Relaxed structures from a DFT study of the etch step (*Ge)3GeCl + HF(g) → (*Ge)3GeF + HCl(g) (HF replacing Cl) on Ge(111), with one Cl on each top Ge atom

They can include metastable forms, forms that only their symmetry keeps from distorting, and reference structures, such as a clean host or a free molecule. Many lattices were held, and may come from another functional. Learned potentials proposed many of the starting structures, and made any amorphous part.

A slab (9 Cl, 1 F, 54 Ge and 10 H atoms), relaxed in r2SCAN+rVV10 with the first 27 atoms held:
74
Lattice="11.9997 0 0 -5.9999 10.3921 0 0 0 27.5" pbc="T T F"
H 0 0 6
H 4 0 6
H 8 0 6
H -2 3.464 6
H 2 3.464 6
H 6 3.464 6
H -4 6.928 6
H 0 6.928 6
H 4 6.928 6
Ge 0 0 7.541
Ge 4 0 7.541
Ge 8 0 7.541
Ge -2 3.464 7.541
Ge 2 3.464 7.541
Ge 6 3.464 7.541
Ge -4 6.928 7.541
Ge 0 6.928 7.541
Ge 4 6.928 7.541
Ge 0 2.309 8.357
Ge 4 2.309 8.357
Ge 8 2.309 8.357
Ge -2 5.773 8.357
Ge 2 5.773 8.357
Ge 6 5.773 8.357
Ge -4 9.237 8.357
Ge 0 9.237 8.357
Ge 4 9.237 8.357
Ge 0.002 2.305 10.796
Ge 3.999 2.299 10.797
Ge 7.997 2.307 10.796
Ge -1.999 5.773 10.797
Ge 1.998 5.77 10.792
Ge 6.002 5.768 10.792
Ge -3.996 9.236 10.797
Ge -0.006 9.237 10.797
Ge 3.998 9.238 10.792
Ge 1.999 1.149 11.634
Ge 6.002 1.151 11.631
Ge 10 1.153 11.616
Ge 0.001 4.614 11.618
Ge 4.001 4.611 11.605
Ge 8.004 4.615 11.62
Ge -2 8.077 11.635
Ge 1.999 8.08 11.606
Ge 6.001 8.079 11.603
Ge 1.998 1.147 14.09
Ge 5.999 1.147 14.087
Ge 9.998 1.149 14.068
Ge -0.002 4.613 14.071
Ge 4 4.599 14.055
Ge 8.001 4.614 14.074
Ge -2.001 8.077 14.092
Ge 1.987 8.083 14.057
Ge 6.011 8.086 14.051
Ge 4.002 6.921 14.775
Ge 2 3.461 14.854
Ge 6.002 3.459 14.854
Ge 10.001 3.456 14.854
Ge 0.003 6.918 14.858
Ge 7.994 6.921 14.858
Ge -2 10.386 14.87
Ge 2.004 10.384 14.857
Ge 5.994 10.384 14.857
F 4.011 6.905 16.539
Cl -1.987 3.451 17.012
Cl 2.036 3.492 17.011
Cl 5.99 3.486 17.011
Cl 0.058 6.919 17.014
Cl 7.937 6.931 17.015
Cl 2.039 10.331 17.012
Cl 5.968 10.325 17.011
Cl -1.988 10.383 17.028
H 4.086 7.761 18.273
Cl 4.097 8.243 19.464

A slab (9 Cl, 1 F, 54 Ge and 10 H atoms), relaxed in r2SCAN+rVV10 with the first 27 atoms held:
74
Lattice="11.9997 0 0 -5.9999 10.3921 0 0 0 27.5" pbc="T T F"
H 0 0 6
H 4 0 6
H 8 0 6
H -2 3.464 6
H 2 3.464 6
H 6 3.464 6
H -4 6.928 6
H 0 6.928 6
H 4 6.928 6
Ge 0 0 7.541
Ge 4 0 7.541
Ge 8 0 7.541
Ge -2 3.464 7.541
Ge 2 3.464 7.541
Ge 6 3.464 7.541
Ge -4 6.928 7.541
Ge 0 6.928 7.541
Ge 4 6.928 7.541
Ge 0 2.309 8.357
Ge 4 2.309 8.357
Ge 8 2.309 8.357
Ge -2 5.773 8.357
Ge 2 5.773 8.357
Ge 6 5.773 8.357
Ge -4 9.237 8.357
Ge 0 9.237 8.357
Ge 4 9.237 8.357
Ge 0.001 2.299 10.795
Ge 4.001 2.298 10.796
Ge 7.999 2.295 10.796
Ge -2.001 5.762 10.797
Ge 2 5.762 10.795
Ge 6.002 5.757 10.795
Ge -3.998 9.229 10.796
Ge -0.002 9.227 10.796
Ge 4.002 9.222 10.794
Ge 2.002 1.145 11.622
Ge 6.001 1.142 11.626
Ge 10.002 1.139 11.613
Ge 0.002 4.607 11.621
Ge 4.001 4.607 11.618
Ge 8.003 4.603 11.623
Ge -1.999 8.07 11.622
Ge 2 8.071 11.615
Ge 6.005 8.066 11.614
Ge 2.007 1.138 14.076
Ge 5.998 1.138 14.081
Ge 10.001 1.138 14.063
Ge 0 4.599 14.074
Ge 4 4.602 14.071
Ge 8 4.599 14.076
Ge -2 8.063 14.075
Ge 1.994 8.068 14.067
Ge 6.007 8.067 14.065
Ge 4.003 6.916 14.83
Ge 2.006 10.375 14.849
Ge 6.002 10.376 14.843
Ge 2.002 3.446 14.858
Ge 6 3.447 14.86
Ge 10.002 3.442 14.856
Ge 0.001 6.906 14.857
Ge 8.001 6.907 14.859
Ge -1.997 10.369 14.862
Cl 2.017 3.445 17.016
Cl 6.006 3.445 17.018
Cl 10.015 3.435 17.013
Cl 0.023 6.914 17.015
Cl 4.017 6.887 17.001
Cl 7.999 6.922 17.016
Cl -1.987 10.369 17.02
Cl 2.043 10.358 17.01
Cl 5.994 10.361 17.005
H 4.043 8.926 18.417
F 4.034 9.197 19.303

A slab (8 Cl, 1 F, 54 Ge and 9 H atoms), relaxed in r2SCAN+rVV10 with the first 27 atoms held:
72
Lattice="11.9997 0 0 -5.9999 10.3921 0 0 0 27.5" pbc="T T F"
H 0 0 6
H 4 0 6
H 8 0 6
H -2 3.464 6
H 2 3.464 6
H 6 3.464 6
H -4 6.928 6
H 0 6.928 6
H 4 6.928 6
Ge 0 0 7.541
Ge 4 0 7.541
Ge 8 0 7.541
Ge -2 3.464 7.541
Ge 2 3.464 7.541
Ge 6 3.464 7.541
Ge -4 6.928 7.541
Ge 0 6.928 7.541
Ge 4 6.928 7.541
Ge 0 2.309 8.357
Ge 4 2.309 8.357
Ge 8 2.309 8.357
Ge -2 5.773 8.357
Ge 2 5.773 8.357
Ge 6 5.773 8.357
Ge -4 9.237 8.357
Ge 0 9.237 8.357
Ge 4 9.237 8.357
Ge 0.004 2.312 10.796
Ge 4.004 2.31 10.797
Ge 7.999 2.307 10.795
Ge -1.997 5.773 10.796
Ge 2.005 5.777 10.795
Ge 6.006 5.771 10.794
Ge -3.993 9.241 10.797
Ge 0.004 9.239 10.797
Ge 4.007 9.238 10.793
Ge 2.005 1.158 11.625
Ge 6.004 1.154 11.63
Ge 10.004 1.155 11.614
Ge 0.006 4.621 11.618
Ge 4.005 4.62 11.616
Ge 8.006 4.615 11.617
Ge -1.993 8.082 11.625
Ge 2.008 8.085 11.615
Ge 6.008 8.079 11.61
Ge 2.005 1.157 14.079
Ge 6.006 1.154 14.086
Ge 10.006 1.156 14.065
Ge 0.004 4.62 14.07
Ge 4.004 4.611 14.069
Ge 8.005 4.616 14.069
Ge -1.995 8.082 14.08
Ge 2 8.087 14.067
Ge 6.01 8.083 14.06
Ge -3.996 6.924 14.849
Ge 4.007 6.928 14.815
Ge -5.994 10.389 14.843
Ge 4.004 -0.001 14.858
Ge -1.994 3.463 14.851
Ge 2.004 3.466 14.854
Ge 6.005 3.465 14.857
Ge 0.008 6.927 14.853
Ge 2.011 10.391 14.853
F 4.014 6.927 16.563
Cl -1.987 3.456 17.011
Cl 2.02 3.485 17.012
Cl 6 3.482 17.016
Cl 0.042 6.919 17.011
Cl 7.974 6.914 17.007
Cl -1.994 10.382 17.017
Cl 2.033 10.359 17.011
Cl 5.995 10.358 17.002
